Relaxed structures from a DFT study of these cases:
- MoO2Cl2 adsorbed on a full inhibitor layer of dichlorodimethylsilane (bound by SiMe2Cl2 + H* → SiC2H6Cl* + HCl; 2.6 per nm²) on amorphous Si3N4 with 4.3 NH2 and 4.3 NH per nm²
- the reaction N-H* + MoO2Cl2 → N-MoO2Cl* + HCl at a full inhibitor layer of dichlorodimethylsilane (bound by SiMe2Cl2 + H* → SiC2H6Cl* + HCl; 2.6 per nm²) on amorphous Si3N4 with 4.3 NH2 and 4.3 NH per nm²
- the reaction N-[C2H6ClSi]* + MoO2Cl2 → N-MoOCl2(O[C2H6ClSi])* at a full inhibitor layer of dichlorodimethylsilane (bound by SiMe2Cl2 + H* → SiC2H6Cl* + HCl; 2.6 per nm²) on amorphous Si3N4 with 4.3 NH2 and 4.3 NH per nm²
- MoO2Cl2 adsorbed on a full inhibitor layer of dichlorodimethylsilane (bound by SiMe2Cl2 + H* → SiC2H6Cl* + HCl; 2.6 per nm²), less one molecule per cell, on amorphous Si3N4 with 4.3 NH2 and 4.3 NH per nm²
- the reaction N-H* + MoO2Cl2 → N-MoO2Cl* + HCl at a full inhibitor layer of dichlorodimethylsilane (bound by SiMe2Cl2 + H* → SiC2H6Cl* + HCl; 2.6 per nm²), less one molecule per cell, on amorphous Si3N4 with 4.3 NH2 and 4.3 NH per nm²
- the reaction N-[C2H6ClSi]* + MoO2Cl2 → N-MoOCl2(O[C2H6ClSi])* at a full inhibitor layer of dichlorodimethylsilane (bound by SiMe2Cl2 + H* → SiC2H6Cl* + HCl; 2.6 per nm²), less one molecule per cell, on amorphous Si3N4 with 4.3 NH2 and 4.3 NH per nm²

They can include metastable forms and reference structures, such as a clean host or a free molecule. Learned potentials proposed many of the starting structures, and made any amorphous part.

A slab (C6Cl5H43MoN46O2Si34), relaxed in r2SCAN+rVV10 with the first 39 atoms held:
137
Lattice="10.7284 0 0 0.5929 10.8538 0 0 0 27.5" pbc="T T F"
H 2.188 4.547 6
H 5.754 2.33 6.18
H 10.494 4.261 6.169
H 3.997 7.335 6.398
H 6.981 8.052 6.417
H 3.483 2.948 6.589
H 6.258 10.457 6.727
H 5.228 4.859 6.786
Si 1.007 4.577 6.898
H 1.956 8.568 7.009
H 10.335 1.802 7.178
N 3.734 6.919 7.282
Si 5.192 1.868 7.478
N 3.711 2.662 7.536
N 8.811 6.255 7.483
H 2.967 10.382 7.474
N 5.474 0.144 7.553
H 8.732 0.884 7.605
H 11.187 8.916 7.608
N 0.959 6.191 7.706
Si 7.428 7.49 7.714
N 8.138 0.096 7.828
Si 4.791 5.75 7.882
Si 2.231 7.385 7.867
N 10.335 8.554 8.019
N 1.193 3.546 8.275
Si 10.277 6.88 8.401
N 3.258 10.443 8.433
Si 10.619 2.415 8.501
N 6.178 6.616 8.522
Si 6.697 0.455 8.707
N 6.376 2.136 8.839
Si 2.889 3.427 8.774
Si 9.291 9.658 8.783
Si 8.696 4.95 8.914
N 7.897 8.588 8.904
N 9.094 3.269 8.985
N 3.942 4.813 9.137
N 2.371 7.853 9.543
Si 2.271 0.795 9.61
N 0.552 1.151 9.562
Si 3.482 9.258 9.63
N 9.787 5.979 9.794
Si 7.487 3.034 9.853
N 7.276 4.751 9.894
N 3.106 2.253 9.977
N 4.981 8.63 9.982
Si 6.631 8.932 10.028
Si 6.425 6.211 10.223
N 7.1 10.538 10.338
N 9.641 10.549 10.291
Si 3.929 5.082 10.826
N 3.421 10.558 10.806
Si 10.523 0.27 10.877
Si 1.978 7.067 11.104
N 5.006 6.281 11.222
N 6.976 7.636 11.157
N 2.31 5.341 11.294
N 7.758 2.496 11.492
Si 10.013 5.775 11.458
Si 8.428 10.333 11.487
Si 3.658 2.441 11.603
N 4.645 3.788 11.641
Si 4.748 7.946 11.612
N 0.976 9.677 11.564
N 10.497 4.144 11.837
N 0.397 7.051 11.77
N 3.054 8.005 12.118
N 4.738 1.259 12.204
N 10.452 1.356 12.257
Si 9.414 2.791 12.289
N 9.011 8.869 12.298
Si 4.37 10.711 12.26
Si 1.428 4.25 12.364
Si 10.668 8.583 12.412
N 2.184 2.695 12.485
N 8.69 6.054 12.521
Si 6.431 1.753 12.578
H 4.919 4.023 12.592
Si 7.939 7.569 12.578
N 5.195 9.273 12.641
Si 2.156 9.377 12.795
N 7.27 0.287 12.867
Si 1.271 1.407 13.165
N 2.317 0.002 13.292
H 8.574 5.391 13.28
H 5.997 9.285 13.252
H 5.424 5.428 13.705
H 7.722 0.134 13.76
N 9.074 3.202 13.91
N 0.903 8.792 13.868
N 6.24 2.66 14.034
N 1.397 4.84 14.025
H 6.872 3.452 14.119
H 4.287 6.724 14.079
N 7.246 7.862 14.133
H 0.713 5.577 14.174
H 2.296 5.241 14.287
H 9.667 3.849 14.413
C 5.012 6.033 14.514
H 7.707 8.668 14.548
H 8.606 2.592 14.567
N 0.842 1.789 14.843
H 10.615 2.147 14.88
H 5.788 10.494 14.987
H 3.789 0.713 15.103
O 3.305 3.134 15.064
H 4.504 5.365 15.212
Si 6.431 6.9 15.315
H 0.805 0.924 15.397
C 4.762 0.483 15.527
Si 5.92 1.922 15.578
H 9.575 7.38 15.614
Si 0.993 8.53 15.556
H 3.197 7.425 15.698
H 3.34 9.196 15.664
Cl 7.704 5.362 15.903
H 10.848 6.225 16.001
Cl 7.73 0.916 16.112
C 10.525 7.256 16.137
C 2.763 8.354 16.06
Mo 2 3.171 16.167
H 4.613 0.166 16.563
H 5.45 8.733 16.648
Cl 11.128 10.237 16.633
Cl 10.454 3.691 16.816
H 5.171 3.992 16.757
C 6.114 7.892 16.837
C 5.654 3.054 17.018
H 2.853 8.364 17.147
H 10.333 7.375 17.205
H 7.055 8.274 17.241
O 2.354 1.953 17.263
Cl 2.612 5.127 17.262
H 6.597 3.276 17.515
H 5.655 7.259 17.6
H 5.005 2.537 17.73

A slab (C6Cl3H43N46Si34), relaxed in r2SCAN+rVV10 with the first 39 atoms held:
132
Lattice="10.7284 0 0 0.5929 10.8538 0 0 0 25" pbc="T T F"
H 2.188 4.547 6
H 5.754 2.33 6.18
H 10.494 4.261 6.169
H 3.997 7.335 6.398
H 6.981 8.052 6.418
H 3.483 2.948 6.589
H 6.258 10.457 6.727
H 5.228 4.859 6.786
Si 1.007 4.577 6.898
H 1.956 8.568 7.009
H 10.335 1.802 7.179
N 3.734 6.919 7.282
Si 5.192 1.868 7.478
N 3.711 2.662 7.536
N 8.811 6.255 7.483
H 2.967 10.382 7.474
N 5.474 0.144 7.553
H 8.732 0.884 7.606
H 11.187 8.916 7.608
N 0.959 6.191 7.706
Si 7.428 7.49 7.714
N 8.138 0.096 7.828
Si 4.791 5.75 7.882
Si 2.231 7.385 7.867
N 10.335 8.554 8.019
N 1.193 3.546 8.275
Si 10.277 6.88 8.401
N 3.258 10.443 8.433
Si 10.619 2.415 8.501
N 6.178 6.616 8.522
Si 6.697 0.455 8.707
N 6.376 2.136 8.839
Si 2.889 3.427 8.774
Si 9.291 9.658 8.783
Si 8.696 4.95 8.914
N 7.897 8.588 8.904
N 9.094 3.269 8.985
N 3.942 4.813 9.137
N 2.371 7.853 9.543
Si 2.265 0.797 9.613
N 0.547 1.15 9.561
Si 3.481 9.258 9.632
N 9.784 5.976 9.788
Si 7.492 3.031 9.853
N 7.276 4.748 9.896
N 3.082 2.264 9.999
N 4.98 8.625 9.984
Si 6.629 8.929 10.026
Si 6.421 6.206 10.224
N 7.097 10.536 10.342
N 9.644 10.555 10.292
Si 3.934 5.076 10.825
N 3.42 10.56 10.804
Si 10.528 0.278 10.888
Si 1.992 7.052 11.093
N 5.01 6.273 11.242
N 6.97 7.634 11.158
N 2.314 5.328 11.278
Si 10.022 5.751 11.445
N 7.765 2.477 11.486
N 0.976 9.667 11.545
Si 8.432 10.329 11.482
Si 3.651 2.442 11.627
N 4.658 3.776 11.62
Si 4.752 7.945 11.618
N 0.404 7.033 11.741
N 10.511 4.122 11.809
N 3.055 8.006 12.11
N 4.729 1.249 12.225
N 10.469 1.348 12.277
Si 9.43 2.777 12.295
N 9.009 8.855 12.28
Si 4.346 10.703 12.269
Si 1.434 4.254 12.378
Si 10.663 8.563 12.356
H 5.04 4.02 12.528
N 8.705 6.04 12.512
Si 6.433 1.741 12.559
N 2.222 2.713 12.583
Si 7.943 7.547 12.568
N 5.185 9.268 12.666
Si 2.144 9.367 12.788
N 7.268 0.274 12.875
H 6.075 9.379 13.127
Si 1.267 1.423 13.269
H 8.581 5.358 13.256
N 2.893 10.831 13.298
H 7.758 0.115 13.747
N 0.885 8.741 13.833
N 9.049 3.268 13.903
N 6.237 2.729 13.961
H 6.951 3.453 14.045
N 1.344 4.896 13.99
H 0.95 5.83 14.044
H 4.764 5.652 14.069
N 7.268 7.852 14.129
H 9.829 3.753 14.336
H 4.134 7.283 14.325
H 2.237 4.923 14.47
H 7.814 8.608 14.539
H 8.684 2.601 14.572
C 4.697 6.471 14.789
N 0.945 1.836 14.894
H 3.924 0.471 15.004
H 6.148 10.611 15.028
H 0.932 2.828 15.095
H 0.196 1.365 15.384
Si 6.358 7.064 15.356
C 4.905 0.504 15.484
Si 5.629 2.202 15.494
H 9.86 6.769 15.545
Si 0.58 8.777 15.495
H 3.562 3.498 15.631
H 4.133 6.113 15.653
Cl 9.72 10.156 15.815
Cl 7.413 5.372 15.979
H 2.35 10.395 16.092
C 10.645 7.188 16.18
C 4.41 3.34 16.301
H 0.708 6.439 16.267
H 2.882 8.724 16.314
C 2.039 9.41 16.445
H 4.768 0.232 16.533
H 4.848 4.295 16.58
H 5.457 8.913 16.697
Cl 7.274 2.061 16.791
C 6.221 8.15 16.848
H 7.163 8.653 17.078
H 4.029 2.857 17.205
H 10.217 7.338 17.173
H 1.815 9.47 17.512
H 5.937 7.549 17.713

A slab (C6Cl5H43MoN46O2Si34), relaxed in r2SCAN+rVV10 with the first 39 atoms held:
137
Lattice="10.7284 0 0 0.5929 10.8538 0 0 0 27.5" pbc="T T F"
H 2.188 4.547 6
H 5.754 2.33 6.18
H 10.494 4.261 6.169
H 3.997 7.335 6.398
H 6.981 8.052 6.417
H 3.483 2.948 6.589
H 6.258 10.457 6.727
H 5.228 4.859 6.786
Si 1.007 4.577 6.898
H 1.956 8.568 7.009
H 10.335 1.802 7.178
N 3.734 6.919 7.282
Si 5.192 1.868 7.478
N 3.711 2.662 7.536
N 8.811 6.255 7.483
H 2.967 10.382 7.474
N 5.474 0.144 7.553
H 8.732 0.884 7.605
H 11.187 8.916 7.608
N 0.959 6.191 7.706
Si 7.428 7.49 7.714
N 8.138 0.096 7.828
Si 4.791 5.75 7.882
Si 2.231 7.385 7.867
N 10.335 8.554 8.019
N 1.193 3.546 8.275
Si 10.277 6.88 8.401
N 3.258 10.443 8.433
Si 10.619 2.415 8.501
N 6.178 6.616 8.522
Si 6.697 0.455 8.707
N 6.376 2.136 8.839
Si 2.889 3.427 8.774
Si 9.291 9.658 8.783
Si 8.696 4.95 8.914
N 7.897 8.588 8.904
N 9.094 3.269 8.985
N 3.942 4.813 9.137
N 2.371 7.853 9.543
Si 2.267 0.796 9.607
N 0.55 1.153 9.562
Si 3.479 9.259 9.633
N 9.789 5.977 9.796
Si 7.485 3.035 9.857
N 7.276 4.752 9.896
N 3.11 2.25 9.971
N 4.978 8.632 9.986
Si 6.626 8.931 10.02
Si 6.42 6.212 10.227
N 7.097 10.536 10.334
N 9.641 10.556 10.286
Si 3.933 5.083 10.825
N 3.409 10.561 10.804
Si 10.525 0.272 10.88
Si 1.985 7.073 11.108
N 5.003 6.283 11.23
N 6.962 7.644 11.165
N 2.316 5.346 11.293
N 7.749 2.491 11.499
Si 10.015 5.769 11.461
Si 8.429 10.322 11.473
Si 3.66 2.439 11.596
N 4.654 3.783 11.634
Si 4.759 7.955 11.626
N 0.969 9.668 11.55
N 0.402 7.045 11.776
N 10.498 4.138 11.851
N 3.057 8.017 12.128
N 4.729 1.252 12.21
N 10.449 1.35 12.263
Si 9.407 2.78 12.3
N 9.007 8.858 12.282
Si 4.337 10.714 12.268
Si 1.435 4.249 12.352
Si 10.661 8.579 12.401
N 2.196 2.701 12.478
N 8.684 6.038 12.515
Si 6.424 1.734 12.575
H 4.925 4.027 12.583
Si 7.941 7.555 12.581
N 5.177 9.282 12.681
Si 2.14 9.388 12.794
N 7.247 0.255 12.857
H 6.106 9.452 13.035
Si 1.253 1.444 13.195
N 2.288 0.011 13.29
H 8.598 5.378 13.284
H 7.726 0.117 13.738
H 5.39 5.405 13.783
N 9.029 3.205 13.921
N 0.881 8.812 13.862
N 1.456 4.849 14.016
N 6.258 2.608 14.057
N 7.262 7.839 14.134
H 6.901 3.39 14.166
H 2.316 5.36 14.207
H 0.705 5.499 14.23
H 4.304 6.75 14.153
H 9.85 3.532 14.418
H 8.624 2.483 14.506
H 7.609 8.72 14.501
C 5.014 6.041 14.586
N 0.893 1.988 14.795
H 5.647 10.465 14.995
H 3.681 0.712 15.078
O 3.527 3.262 15.139
H 4.503 5.398 15.303
Si 6.459 6.907 15.339
H 0.4 1.29 15.361
C 4.643 0.474 15.52
Si 5.851 1.87 15.57
H 10.207 6.566 15.62
Si 0.931 8.589 15.552
H 3.349 8.872 15.627
H 2.93 7.153 15.772
Mo 2.028 3.097 15.923
H 9.331 8.058 15.933
Cl 7.717 5.367 15.965
Cl 7.604 0.656 16.099
C 10.266 7.529 16.126
C 2.651 8.159 16.078
H 4.469 0.178 16.558
H 5.436 8.745 16.632
Cl 0.594 10.37 16.628
C 6.135 7.936 16.838
H 5.236 3.898 16.871
H 8.977 1.971 17.15
C 5.744 2.957 17.066
Cl 1.588 5.037 17.117
O 2.308 2.06 17.219
H 10.322 7.333 17.197
H 2.755 8.222 17.162
H 7.063 8.369 17.219
H 6.726 3.176 17.482
Cl 9.753 2.914 17.605
H 5.711 7.311 17.627
H 5.167 2.41 17.817

A slab (C6Cl4H42MoN46O2Si34), relaxed in r2SCAN+rVV10 with the first 39 atoms held:
135
Lattice="10.7284 0 0 0.5929 10.8538 0 0 0 27.5" pbc="T T F"
H 2.188 4.547 6
H 5.754 2.33 6.18
H 10.494 4.261 6.169
H 3.997 7.335 6.398
H 6.981 8.052 6.417
H 3.483 2.948 6.589
H 6.258 10.457 6.727
H 5.228 4.859 6.786
Si 1.007 4.577 6.898
H 1.956 8.568 7.009
H 10.335 1.802 7.178
N 3.734 6.919 7.282
Si 5.192 1.868 7.478
N 3.711 2.662 7.536
N 8.811 6.255 7.483
H 2.967 10.382 7.474
N 5.474 0.144 7.553
H 8.732 0.884 7.605
H 11.187 8.916 7.608
N 0.959 6.191 7.706
Si 7.428 7.49 7.714
N 8.138 0.096 7.828
Si 4.791 5.75 7.882
Si 2.231 7.385 7.867
N 10.335 8.554 8.019
N 1.193 3.546 8.275
Si 10.277 6.88 8.401
N 3.258 10.443 8.433
Si 10.619 2.415 8.501
N 6.178 6.616 8.522
Si 6.697 0.455 8.707
N 6.376 2.136 8.839
Si 2.889 3.427 8.774
Si 9.291 9.658 8.783
Si 8.696 4.95 8.914
N 7.897 8.588 8.904
N 9.094 3.269 8.985
N 3.942 4.813 9.137
N 2.371 7.853 9.543
Si 2.266 0.797 9.609
N 0.548 1.149 9.562
Si 3.479 9.26 9.633
N 9.786 5.982 9.793
Si 7.486 3.034 9.858
N 7.276 4.751 9.897
N 3.097 2.258 9.984
N 4.979 8.633 9.985
Si 6.627 8.931 10.02
Si 6.421 6.211 10.224
N 7.1 10.535 10.335
N 9.646 10.547 10.291
Si 3.932 5.082 10.825
N 3.413 10.563 10.804
Si 10.527 0.268 10.884
Si 1.987 7.07 11.108
N 5.002 6.284 11.222
N 6.964 7.642 11.162
N 2.313 5.342 11.289
N 7.753 2.489 11.5
Si 10.016 5.769 11.454
Si 8.431 10.318 11.477
Si 3.66 2.442 11.608
N 4.655 3.785 11.637
Si 4.761 7.953 11.623
N 0.972 9.67 11.569
N 10.497 4.132 11.813
N 0.403 7.044 11.776
N 3.061 8.015 12.125
N 4.733 1.255 12.214
N 10.458 1.355 12.262
Si 9.415 2.785 12.292
Si 1.423 4.248 12.348
N 9.01 8.854 12.293
Si 4.344 10.714 12.266
Si 10.667 8.576 12.413
N 2.209 2.709 12.525
N 8.692 6.039 12.516
Si 6.43 1.736 12.583
H 4.932 4.035 12.582
Si 7.94 7.552 12.578
N 5.182 9.28 12.676
Si 2.15 9.38 12.805
N 7.251 0.254 12.858
H 6.106 9.438 13.048
Si 1.261 1.429 13.2
N 2.3 0.004 13.292
H 8.577 5.361 13.266
H 7.723 0.11 13.743
H 5.462 5.447 13.662
N 9.05 3.238 13.91
N 0.897 8.797 13.878
N 1.364 4.838 13.996
N 6.277 2.613 14.07
H 0.719 5.606 14.148
H 4.26 6.66 14.107
N 7.237 7.831 14.121
H 6.942 3.381 14.153
H 2.28 5.16 14.297
H 9.837 3.689 14.364
H 8.729 2.515 14.544
C 5.025 5.989 14.503
H 7.614 8.69 14.508
N 0.862 1.868 14.827
H 5.544 10.537 14.95
H 3.737 0.946 15.124
H 4.566 5.259 15.17
H 0.431 1.086 15.337
Si 6.41 6.899 15.306
C 4.667 0.559 15.535
H 9.705 6.929 15.455
Si 5.991 1.843 15.601
O 3.239 3.569 15.619
Si 0.894 8.484 15.558
H 3.297 8.077 15.719
H 2.432 6.535 15.805
Cl 7.67 5.384 15.994
H 9.245 8.553 15.989
Cl 7.752 0.686 16.063
Mo 1.683 3.062 16.092
C 2.411 7.578 16.118
C 10.007 7.775 16.071
H 5.326 8.755 16.517
H 4.465 0.229 16.557
Cl 1.03 10.234 16.713
C 6.012 7.948 16.774
H 5.278 3.829 16.904
Cl 0.281 4.652 16.981
C 5.851 2.925 17.095
H 10.029 7.44 17.109
H 2.476 7.601 17.207
H 6.92 8.393 17.189
O 1.896 2.067 17.433
H 6.825 3.197 17.496
H 5.549 7.342 17.555
H 5.318 2.344 17.853

A slab (C6Cl3H43N46Si34), relaxed in r2SCAN+rVV10 with the first 39 atoms held:
132
Lattice="10.7284 0 0 0.5929 10.8538 0 0 0 25" pbc="T T F"
H 2.188 4.547 6
H 5.754 2.33 6.18
H 10.494 4.261 6.169
H 3.997 7.335 6.398
H 6.981 8.052 6.418
H 3.483 2.948 6.589
H 6.258 10.457 6.727
H 5.228 4.859 6.786
Si 1.007 4.577 6.898
H 1.956 8.568 7.009
H 10.335 1.802 7.179
N 3.734 6.919 7.282
Si 5.192 1.868 7.478
N 3.711 2.662 7.536
N 8.811 6.255 7.483
H 2.967 10.382 7.474
N 5.474 0.144 7.553
H 8.732 0.884 7.606
H 11.187 8.916 7.608
N 0.959 6.191 7.706
Si 7.428 7.49 7.714
N 8.138 0.096 7.828
Si 4.791 5.75 7.882
Si 2.231 7.385 7.867
N 10.335 8.554 8.019
N 1.193 3.546 8.275
Si 10.277 6.88 8.401
N 3.258 10.443 8.433
Si 10.619 2.415 8.501
N 6.178 6.616 8.522
Si 6.697 0.455 8.707
N 6.376 2.136 8.839
Si 2.889 3.427 8.774
Si 9.291 9.658 8.783
Si 8.696 4.95 8.914
N 7.897 8.588 8.904
N 9.094 3.269 8.985
N 3.942 4.813 9.137
N 2.371 7.853 9.543
Si 2.265 0.798 9.614
N 0.545 1.151 9.564
Si 3.483 9.257 9.634
Si 7.49 3.035 9.849
N 9.786 5.977 9.787
N 7.275 4.749 9.893
N 3.075 2.271 10.009
N 4.981 8.628 9.996
Si 6.629 8.924 10.028
Si 6.418 6.206 10.223
N 7.098 10.534 10.342
N 9.645 10.549 10.294
Si 3.927 5.078 10.824
N 3.416 10.561 10.803
Si 10.525 0.279 10.888
Si 1.996 7.055 11.093
N 5.003 6.277 11.218
N 6.975 7.629 11.162
N 2.307 5.33 11.27
Si 10.033 5.749 11.44
N 7.761 2.487 11.487
Si 8.431 10.32 11.48
Si 3.642 2.449 11.641
N 4.644 3.787 11.646
Si 4.753 7.939 11.637
N 0.978 9.679 11.561
N 0.408 7.038 11.744
N 10.522 4.119 11.798
N 3.054 8.012 12.113
N 4.727 1.251 12.222
N 10.45 1.354 12.278
Si 9.424 2.798 12.289
N 9.008 8.852 12.286
Si 4.349 10.7 12.26
Si 1.441 4.267 12.4
Si 10.665 8.566 12.359
Si 6.43 1.74 12.544
N 8.704 6.022 12.497
N 2.216 2.709 12.616
H 4.973 4.073 12.564
Si 7.953 7.532 12.57
N 5.19 9.271 12.674
Si 2.152 9.367 12.801
N 7.259 0.267 12.868
H 6.102 9.42 13.079
Si 1.239 1.41 13.251
H 8.644 5.353 13.26
N 2.906 10.839 13.302
H 7.781 0.143 13.727
N 0.882 8.747 13.842
N 9.049 3.296 13.906
N 6.249 2.698 13.969
H 6.912 3.467 14.031
N 1.36 4.977 13.969
H 1.237 5.983 13.983
N 7.302 7.801 14.146
H 9.907 3.621 14.352
H 8.64 2.611 14.532
Cl 4.692 6.203 14.52
H 7.678 8.677 14.501
H 2.1 4.729 14.61
N 0.741 1.812 14.836
H 4.064 0.275 14.971
H 6.339 10.574 15.083
H 10.69 1.305 15.235
H 3.433 3.238 15.381
H 7.831 4.883 15.378
Si 6.439 6.964 15.374
C 5.015 0.418 15.489
H 1.463 1.94 15.531
Si 5.596 2.169 15.474
H 9.811 6.802 15.462
Si 0.547 8.775 15.494
Cl 9.695 10.172 15.832
C 4.216 3.21 16.147
C 7.352 5.538 16.108
C 10.574 7.188 16.142
H 2.358 10.325 16.122
H 0.62 6.423 16.232
H 2.821 8.634 16.337
H 4.487 4.236 16.382
H 5.159 8.815 16.385
H 4.863 0.161 16.541
C 2.008 9.354 16.474
H 6.689 4.931 16.725
C 5.923 8.117 16.725
H 8.141 5.916 16.762
Cl 7.162 2.191 16.872
H 3.809 2.736 17.044
H 10.12 7.336 17.124
H 6.775 8.694 17.096
H 1.781 9.416 17.54
H 5.517 7.54 17.559

A slab (C6Cl5H43MoN46O2Si34), relaxed in r2SCAN+rVV10 with the first 39 atoms held:
137
Lattice="10.7284 0 0 0.5929 10.8538 0 0 0 27.5" pbc="T T F"
H 2.188 4.547 6
H 5.754 2.33 6.18
H 10.494 4.261 6.169
H 3.997 7.335 6.398
H 6.981 8.052 6.417
H 3.483 2.948 6.589
H 6.258 10.457 6.727
H 5.228 4.859 6.786
Si 1.007 4.577 6.898
H 1.956 8.568 7.009
H 10.335 1.802 7.178
N 3.734 6.919 7.282
Si 5.192 1.868 7.478
N 3.711 2.662 7.536
N 8.811 6.255 7.483
H 2.967 10.382 7.474
N 5.474 0.144 7.553
H 8.732 0.884 7.605
H 11.187 8.916 7.608
N 0.959 6.191 7.706
Si 7.428 7.49 7.714
N 8.138 0.096 7.828
Si 4.791 5.75 7.882
Si 2.231 7.385 7.867
N 10.335 8.554 8.019
N 1.193 3.546 8.275
Si 10.277 6.88 8.401
N 3.258 10.443 8.433
Si 10.619 2.415 8.501
N 6.178 6.616 8.522
Si 6.697 0.455 8.707
N 6.376 2.136 8.839
Si 2.889 3.427 8.774
Si 9.291 9.658 8.783
Si 8.696 4.95 8.914
N 7.897 8.588 8.904
N 9.094 3.269 8.985
N 3.942 4.813 9.137
N 2.371 7.853 9.543
Si 2.264 0.798 9.62
N 0.545 1.151 9.577
Si 3.479 9.263 9.638
N 9.802 5.944 9.778
Si 7.488 3.036 9.855
N 7.268 4.747 9.876
N 3.081 2.267 10.005
N 4.976 8.642 10.009
Si 6.63 8.929 10.037
Si 6.431 6.209 10.225
N 7.109 10.539 10.336
N 9.665 10.528 10.304
Si 3.941 5.081 10.818
N 3.402 10.558 10.817
Si 10.521 0.299 10.919
Si 1.982 7.054 11.074
N 6.988 7.629 11.143
N 5.009 6.281 11.22
N 2.317 5.34 11.26
Si 10.003 5.755 11.445
N 7.757 2.509 11.5
Si 8.43 10.316 11.484
Si 3.651 2.453 11.633
N 4.654 3.789 11.634
Si 4.731 7.934 11.627
N 11.106 7.056 11.661
N 0.96 9.726 11.697
N 10.536 4.17 11.934
N 3.036 7.987 12.108
N 4.719 1.249 12.22
N 10.452 1.393 12.286
Si 9.405 2.817 12.338
Si 10.642 8.542 12.333
N 8.998 8.85 12.291
Si 4.347 10.698 12.276
Si 1.478 4.319 12.409
N 8.618 5.995 12.427
H 5.019 4.07 12.539
Si 6.428 1.735 12.563
N 2.224 2.737 12.595
Si 7.93 7.535 12.571
N 5.223 9.272 12.624
N 7.289 0.289 12.857
Si 2.17 9.321 12.875
Si 1.247 1.442 13.245
H 8.666 5.414 13.26
N 2.894 10.838 13.337
H 5.703 9.154 13.506
H 7.748 0.115 13.738
N 0.901 8.492 13.838
N 8.98 3.276 13.943
N 1.708 5.23 13.945
N 6.22 2.648 14.003
H 2.701 5.461 14.025
H 6.75 3.511 14.064
N 7.347 7.836 14.171
H 8.433 2.642 14.511
H 9.808 3.526 14.474
H 7.757 8.716 14.473
Cl 5.403 5.665 14.586
H 1.521 4.618 14.74
O 10.124 6.415 14.689
N 0.77 1.977 14.801
H 4.182 0.087 15.039
H 3.246 3.135 15.014
H 10.691 1.529 15.214
Mo 0.759 7.219 15.248
H 6.517 10.598 15.186
H 1.504 2.046 15.493
Si 5.439 2.178 15.471
Si 6.798 6.907 15.518
Cl 3.113 7.882 15.491
C 5.105 0.359 15.558
H 8.403 5.005 15.802
C 3.87 3.06 15.908
Cl 9.493 10.84 15.905
H 4.014 4.062 16.305
C 7.964 5.79 16.413
H 5.344 8.723 16.431
H 2.11 10.587 16.367
H 4.963 0.114 16.613
O 10.774 8.285 16.611
H 3.339 2.473 16.665
C 6.088 8.029 16.805
Cl 1.337 5.603 16.936
H 8.773 6.375 16.858
Cl 6.78 2.593 17.018
H 7.405 5.318 17.224
H 6.918 8.602 17.235
Si 10.695 9.776 17.26
C 1.629 10.566 17.347
H 5.638 7.44 17.606
H 0.972 0.727 17.745
H 2.263 9.972 18.01
H 8.819 9.215 18.741
C 9.779 9.72 18.858
H 9.592 10.728 19.232
H 10.361 9.174 19.604
